Relaxed crystal structures

Bi2O3 (Fd-3m), relaxed in r2SCAN+rVV10:
{"group": "Fd-3m", "origin": 1, "cell": {"a": 11.182}, "sites": [["Bi", "32e", 0.8783, 0.8783, 0.8783], ["O", "48f", 0.1991, 0, 0]]}

CsBiO2 (Pbcm), relaxed in r2SCAN+rVV10:
{"group": "Pbcm", "cell": {"a": 7.805, "b": 8.064, "c": 6.076}, "sites": [["Cs", "4d", 0.8879, 0.9091, 0.25], ["Bi", "4d", 0.6101, 0.3756, 0.25], ["O", "4d", 0.759, 0.5757, 0.25], ["O", "4c", 0.7475, 0.25, 0]]}

Cs3Bi5O9 (P31m), relaxed in r2SCAN+rVV10:
{"group": "P31m", "cell": {"a": 9.145, "c": 6.782}, "sites": [["Cs", "3c", 0.5693, 0, 0.66], ["Bi", "2b", "1/3", "2/3", 0.1304], ["Bi", "3c", 0.2553, 0, 0.0972], ["O", "3c", 0.4086, 0, 0.3064], ["O", "6d", 0.4543, 0.1971, -0.0566]]}

CsBiO2 (Pbcm), relaxed in r2SCAN:
{"group": "Pbcm", "cell": {"a": 8.181, "b": 8.171, "c": 6.155}, "sites": [["Cs", "4d", 0.8826, 0.9098, 0.25], ["Bi", "4d", 0.6264, 0.3789, 0.25], ["O", "4d", 0.7781, 0.5682, 0.25], ["O", "4c", 0.7489, 0.25, 0]]}

Cs4Bi2O5 (C2/m), relaxed in r2SCAN+rVV10:
{"group": "C2/m", "cell": {"a": 10.306, "b": 6.925, "c": 8.062, "beta": 96.7}, "sites": [["Cs", "4i", 0.3174, 0, 1.0278], ["Cs", "4i", 0.1613, 0.5, 0.4427], ["Bi", "4i", 0.0003, 0, 0.265], ["O", "8j", 0.374, 0.2788, 0.2838], ["O", "2a", 0, 0, 0]]}

Cs4Bi2O5 (P-1), relaxed in r2SCAN+rVV10:
{"group": "P-1", "cell": {"a": 6.062, "b": 6.932, "c": 15.45, "alpha": 73.6, "beta": 88.48, "gamma": 65.8}, "sites": [["Cs", "2i", 0.2891, 0.3385, 0.2066], ["Cs", "2i", 0.641, 0.7068, 0.282], ["Cs", "2i", 0.6618, 0.6594, 0.0454], ["Cs", "2i", 0.3918, 0.3101, 0.439], ["Bi", "2i", 0.9724, 0.018, 0.1109], ["Bi", "2i", 1.005, -0.0569, 0.3664], ["O", "2i", 0.1248, 0.7579, 0.0554], ["O", "2i", 0.7817, 0.2573, 0.2948], ["O", "2i", 0.633, 0.0283, 0.1156], ["O", "2i", 0.3161, 0.9751, 0.3915], ["O", "2i", 0.1083, 0.793, 0.2609]]}

Cs4BiSbO5 (P-1), relaxed in r2SCAN+rVV10:
{"group": "P-1", "cell": {"a": 5.913, "b": 6.77, "c": 15.905, "alpha": 85.82, "beta": 88.34, "gamma": 65.05}, "sites": [["Cs", "2i", 0.3148, 0.3229, 0.2395], ["Cs", "2i", 0.6246, 0.7026, 0.2577], ["Cs", "2i", 0.6559, 0.683, 0.0154], ["Cs", "2i", 0.3396, 0.332, 0.4782], ["Sb", "2i", 0.9999, -0.0281, 0.1351], ["Bi", "2i", 0.9967, -0.0105, 0.3841], ["O", "2i", 0.163, 0.6784, 0.1015], ["O", "2i", 0.8005, 0.3184, 0.3697], ["O", "2i", 0.6557, 0.0329, 0.1229], ["O", "2i", 0.3465, 0.9736, 0.3919], ["O", "2i", 0.0331, 0.8798, 0.2599]]}

CsBiO2 (R-3), relaxed in r2SCAN+rVV10:
{"group": "R-3", "cell": {"a": 13.67, "c": 10.469}, "sites": [["Cs", "18f", 0.2252, 0.9399, 0.0108], ["Bi", "18f", 0.1157, 0.1729, 0.3406], ["O", "18f", 0.2107, 0.298, 0.2168], ["O", "18f", 0.1511, 0.0462, 0.254]]}

Cs4Bi2O5 (P-1), relaxed in r2SCAN+rVV10:
{"group": "P-1", "cell": {"a": 6.127, "b": 10.182, "c": 10.562, "alpha": 108.95, "beta": 104.25, "gamma": 105.24}, "sites": [["Cs", "2i", 0.105, 0.2056, 0.0474], ["Cs", "2i", 0.1145, 0.5196, 0.6963], ["Cs", "2i", 0.1369, 0.8766, 0.364], ["Cs", "2i", 0.3807, 0.2855, 0.4538], ["Bi", "2i", 0.3541, 0.9696, 0.779], ["Bi", "2i", 0.4071, 0.6238, 0.1154], ["O", "2i", 0.155, 0.7729, 0.5973], ["O", "2i", 0.2682, 0.3915, 0.899], ["O", "2i", 0.3122, 0.0404, 0.1949], ["O", "2i", 0.3655, 0.5204, 0.2482], ["O", "2i", 0.3858, 0.1329, 0.6927]]}

Cs4Bi2O5 (Cmcm), relaxed in r2SCAN+rVV10:
{"group": "Cmcm", "cell": {"a": 7.002, "b": 10.457, "c": 15.902}, "sites": [["Cs", "4c", 0, 0.7263, 0.25], ["Cs", "4c", 0, 0.353, 0.25], ["Cs", "8f", 0, 0.6695, 0.0158], ["Bi", "8f", 0, 0.0141, 0.1185], ["O", "4c", 0, 0.0545, 0.25], ["O", "16h", 0.2157, 0.885, 0.1135]]}

Cs4Bi2O5 (P21/m), relaxed in r2SCAN+rVV10:
{"group": "P2_1/m", "cell": {"a": 6.969, "b": 15.936, "c": 5.713, "beta": 114.04}, "sites": [["Cs", "2e", 0.7381, 0.25, 0.3581], ["Cs", "2e", 0.3425, 0.25, 0.6574], ["Cs", "4f", 0.6799, 0.0093, 0.3421], ["Bi", "4f", 0.0028, 0.1204, 0.9958], ["O", "2e", 0.0683, 0.25, -0.0307], ["O", "4f", 0.6843, 0.1167, 0.8105], ["O", "4f", 0.0283, 0.1183, 0.3628]]}
